Relaxed structures: Fm-3m BaF2(111) on Fd-3m Si(111)

3 cells of BaF2(111) on 4 of Si(111), with [11-2] along [10-1]; the film is strained by +1.9% and +1.9% in the plane and −1.4% along its normal. The learned potential PET-MAD placed the film on the substrate, for up to three pairs of terminations. DFT then relaxed up to 6 Å on each side of the interface, with the rest of the substrate held and the rest of the film rigid, and the same atoms of each slab alone.

The interface (18 Ba, 36 F, 4 H and 64 Si atoms), relaxed in r2SCAN+rVV10:
122
Lattice="7.6806 0 0 -3.8403 6.6516 0 0 0 60.48" pbc="T T F"
H 0.012 0.006 7.372
H 3.852 0.006 7.372
H -1.909 3.332 7.372
H 1.932 3.332 7.372
Si 0.009 0.004 8.866
Si 3.849 0.004 8.866
Si -1.912 3.33 8.866
Si 1.929 3.33 8.866
Si 1.928 1.111 9.622
Si 5.768 1.111 9.622
Si 0.008 4.437 9.622
Si 3.848 4.437 9.622
Si 1.929 1.112 11.971
Si 5.77 1.112 11.971
Si 0.009 4.438 11.971
Si 3.85 4.438 11.971
Si 0.01 2.22 12.751
Si 3.85 2.22 12.751
Si -1.911 5.546 12.751
Si 1.93 5.546 12.751
Si 0 2.217 15.098
Si 3.84 2.217 15.098
Si -1.92 5.543 15.098
Si 1.92 5.543 15.098
Si 0 0 15.882
Si 3.84 0 15.882
Si -1.92 3.326 15.882
Si 1.92 3.326 15.882
Si 0 0 18.233
Si 3.84 0 18.233
Si -1.92 3.326 18.233
Si 1.92 3.326 18.233
Si 1.92 1.109 19.017
Si 5.76 1.109 19.017
Si 0 4.434 19.017
Si 3.84 4.434 19.017
Si 1.92 1.109 21.369
Si 5.76 1.109 21.369
Si 0 4.434 21.369
Si 3.84 4.434 21.369
Si 0 2.217 22.153
Si 3.84 2.217 22.153
Si -1.92 5.543 22.153
Si 1.92 5.543 22.153
Si 0 2.217 24.504
Si 3.84 2.217 24.504
Si -1.92 5.543 24.504
Si 1.92 5.543 24.504
Si 0 0 25.288
Si 3.84 0 25.288
Si -1.92 3.326 25.288
Si 1.92 3.326 25.288
Si 0 0.003 27.632
Si -1.917 3.329 27.642
Si 1.921 3.304 27.644
Si 3.849 0.006 27.654
Si 1.915 1.086 28.446
Si 5.776 1.117 28.432
Si 0.011 4.433 28.429
Si 3.832 4.44 28.41
Si 1.916 1.16 30.804
Si 5.787 1.227 30.781
Si 0.025 4.343 30.804
Si 3.821 4.345 30.771
Si -1.925 5.524 31.395
Si 1.929 5.616 31.387
Si 3.837 2.178 31.704
Si 0.027 2.187 31.822
F -1.953 5.415 33.133
F 1.936 5.688 33.124
Ba 0.182 0.212 34.75
Ba 0.178 4.301 34.737
Ba 3.742 2.268 34.972
F 6.243 2.26 35.52
F 2.813 4.654 35.523
F -1.018 6.52 35.511
F 1.333 2.259 35.808
F 0.089 0.003 37.358
F 0.086 4.509 37.35
F 3.992 2.255 37.543
Ba 2.646 0.047 38.235
Ba -1.113 2.257 38.227
Ba 2.643 4.464 38.237
F 5.235 0.038 39.083
F 1.394 2.255 39.083
F -2.446 4.473 39.083
F 2.676 0.04 40.88
F -1.165 2.257 40.88
F 2.676 4.475 40.88
Ba 5.235 0.04 41.733
Ba 1.395 2.257 41.733
Ba -2.445 4.474 41.733
F 0.114 0.038 42.587
F 3.954 2.255 42.587
F 0.114 4.473 42.587
F 5.236 0.04 44.383
F 1.395 2.257 44.383
F -2.445 4.475 44.383
Ba 0.115 0.04 45.237
Ba 3.955 2.257 45.237
Ba 0.115 4.474 45.237
F 2.674 0.038 46.09
F -1.166 2.255 46.09
F 2.674 4.473 46.09
F 0.115 0.04 47.887
F 3.956 2.257 47.887
F 0.115 4.475 47.887
Ba 2.67 0.039 48.752
Ba -1.171 2.256 48.752
Ba 2.67 4.474 48.752
F 5.235 0.039 49.623
F 1.395 2.257 49.623
F -2.445 4.474 49.623
F 2.676 0.035 51.38
F -1.165 2.252 51.38
F 2.676 4.469 51.38
Ba 5.233 0.032 52.245
Ba 1.392 2.249 52.245
Ba -2.448 4.467 52.245
F 0.116 0.034 53.014
F 3.956 2.252 53.014
F 0.116 4.469 53.014

The strained slab of Fm-3m BaF2(111) alone (18 Ba and 36 F atoms), relaxed in r2SCAN+rVV10:
54
Lattice="7.6806 0 0 -3.8403 6.6516 0 0 0 33.6" pbc="T T F"
F 5.268 0.028 7.273
F 1.428 2.247 7.277
F -2.412 4.463 7.282
Ba 0.146 0.025 8.043
Ba 3.987 2.243 8.044
Ba 0.147 4.46 8.043
F 2.707 0.023 8.908
F -1.136 2.24 8.908
F 2.708 4.463 8.907
F 0.148 0.026 10.664
F 3.987 2.244 10.661
F 0.148 4.459 10.66
Ba 2.706 0.024 11.533
Ba -1.135 2.241 11.534
Ba 2.704 4.457 11.534
F 5.267 0.025 12.397
F 1.426 2.242 12.397
F -2.414 4.459 12.397
F 2.708 0.027 14.193
F -1.133 2.244 14.193
F 2.708 4.461 14.193
Ba 5.268 0.027 15.047
Ba 1.427 2.244 15.047
Ba -2.413 4.461 15.047
F 0.146 0.025 15.9
F 3.987 2.242 15.9
F 0.146 4.459 15.9
F 5.268 0.027 17.697
F 1.427 2.244 17.697
F -2.413 4.461 17.697
Ba 0.147 0.027 18.551
Ba 3.987 2.244 18.551
Ba 0.147 4.461 18.551
F 2.707 0.025 19.404
F -1.134 2.242 19.404
F 2.707 4.459 19.404
F 0.147 0.027 21.2
F 3.988 2.244 21.2
F 0.147 4.461 21.2
Ba 2.702 0.026 22.065
Ba -1.139 2.243 22.065
Ba 2.702 4.46 22.065
F 5.267 0.026 22.937
F 1.427 2.243 22.937
F -2.413 4.46 22.937
F 2.708 0.022 24.694
F -1.133 2.239 24.694
F 2.708 4.456 24.694
Ba 5.265 0.019 25.558
Ba 1.425 2.236 25.558
Ba -2.416 4.453 25.558
F 0.148 0.021 26.327
F 3.989 2.238 26.327
F 0.148 4.455 26.327
